Relaxed surfaces of NaN4Ta3 (P63/mmc)

Miller indices refer to the conventional cell with roughly a = 3.0 Å, c = 21.9 Å. A slab's termination, or an adsorbate's site, needn't be the most stable one. Unless it was free, the lattice is the bulk crystal's, which may come from another functional.

A (0001) slab (16 N, 4 Na and 12 Ta atoms), relaxed in r2SCAN:
32
Lattice="3.0791 0 0 0 5.3331 0 0 0 36.7884" pbc="T T F"
Na 0 5.25 7.528
N 0 1.659 9.156
N 1.54 4.447 9.198
Ta 1.54 0.975 10.206
Ta 0 3.491 10.172
N 1.54 2.699 11.614
N 0 5.292 11.566
Ta 0 1.77 12.912
Ta 1.54 4.425 12.925
N 1.54 2.649 14.248
N 0 5.328 14.242
Ta 1.54 0.85 15.604
Ta 0 3.507 15.606
N 0 1.781 16.689
N 1.54 4.453 16.673
Na 0 0 18.394
Na 1.54 2.666 18.395
N 1.54 0.885 20.099
N 0 3.546 20.115
Ta 0 1.817 21.184
Ta 1.54 4.493 21.183
N 0 0.018 22.54
N 1.54 2.672 22.546
Ta 1.54 0.896 23.876
Ta 0 3.575 23.864
N 1.54 2.707 25.222
N 0 5.301 25.174
Ta 0 1.691 26.583
Ta 1.54 4.509 26.617
N 1.54 1.007 27.633
N 0 3.553 27.59
Na 1.54 2.75 29.261

A (0001) slab (8 N, 2 Na and 6 Ta atoms, net moment 0.3 μB), relaxed in r2SCAN with the first 8 atoms held:
16
Lattice="3.0791 0 0 -1.5395 2.6666 0 0 0 35.0739" pbc="T T F"
N 0 0 12.536
Ta 0 1.778 13.897
N 1.54 0.889 14.965
Na 0 0 16.68
N 0 1.778 18.394
Ta 1.54 0.889 19.463
N 0 0 20.823
Ta 0 1.778 22.152
N 1.54 0.889 7.554
Ta 0 1.778 8.453
N 0 0 9.859
Ta 1.54 0.889 11.214
N 0 0 23.479
Ta 1.54 0.889 24.842
N 0 1.778 25.945
Na 0 0 27.596
